Relaxed crystal structures

Ta2Ni3Se8 (Pbam), relaxed in r2SCAN+rVV10:
{"group": "Pbam", "cell": {"a": 10.537, "b": 14.798, "c": 3.454}, "sites": [["Ni", "2a", 0, 0, 0], ["Ni", "4g", 0.135, 0.277, 0], ["Ta", "4h", 0.2014, 0.8793, 0.5], ["Se", "4g", 0.024, 0.8441, 0], ["Se", "4g", 0.2205, 0.0082, 0], ["Se", "4h", 0.0573, 0.3703, 0.5], ["Se", "4h", 0.2438, 0.7116, 0.5]]}

Ta2Ni3S8 (Pbam), relaxed in r2SCAN+rVV10:
{"group": "Pbam", "cell": {"a": 10.106, "b": 14.106, "c": 3.314}, "sites": [["Ni", "2a", 0, 0, 0], ["Ni", "4g", 0.1327, 0.2736, 0], ["Ta", "4h", 0.2006, 0.8796, 0.5], ["S", "4g", 0.0252, 0.8452, 0], ["S", "4g", 0.2181, 0.0072, 0], ["S", "4h", 0.0608, 0.3672, 0.5], ["S", "4h", 0.2456, 0.7125, 0.5]]}

Ta2Pt3S8 (Pbam), relaxed in r2SCAN+rVV10:
{"group": "Pbam", "cell": {"a": 10.363, "b": 14.448, "c": 3.442}, "sites": [["Pt", "2a", 0, 0, 0], ["Pt", "4g", 0.1264, 0.2797, 0], ["Ta", "4h", 0.21, 0.8808, 0.5], ["S", "4g", 0.042, 0.8425, 0], ["S", "4g", 0.2264, 1.0053, 0], ["S", "4h", 0.0535, 0.3784, 0.5], ["S", "4h", 0.2489, 0.7134, 0.5]]}

Ta2Pd3S8 (Pbam), relaxed in r2SCAN+rVV10:
{"group": "Pbam", "cell": {"a": 10.346, "b": 14.579, "c": 3.434}, "sites": [["Pd", "2a", 0, 0, 0], ["Pd", "4g", 0.1219, 0.2809, 0], ["Ta", "4h", 0.2118, 0.8828, 0.5], ["S", "4g", 0.0448, 0.8442, 0], ["S", "4g", 0.2271, 0.0058, 0], ["S", "4h", 0.0533, 0.3807, 0.5], ["S", "4h", 0.2492, 0.7182, 0.5]]}
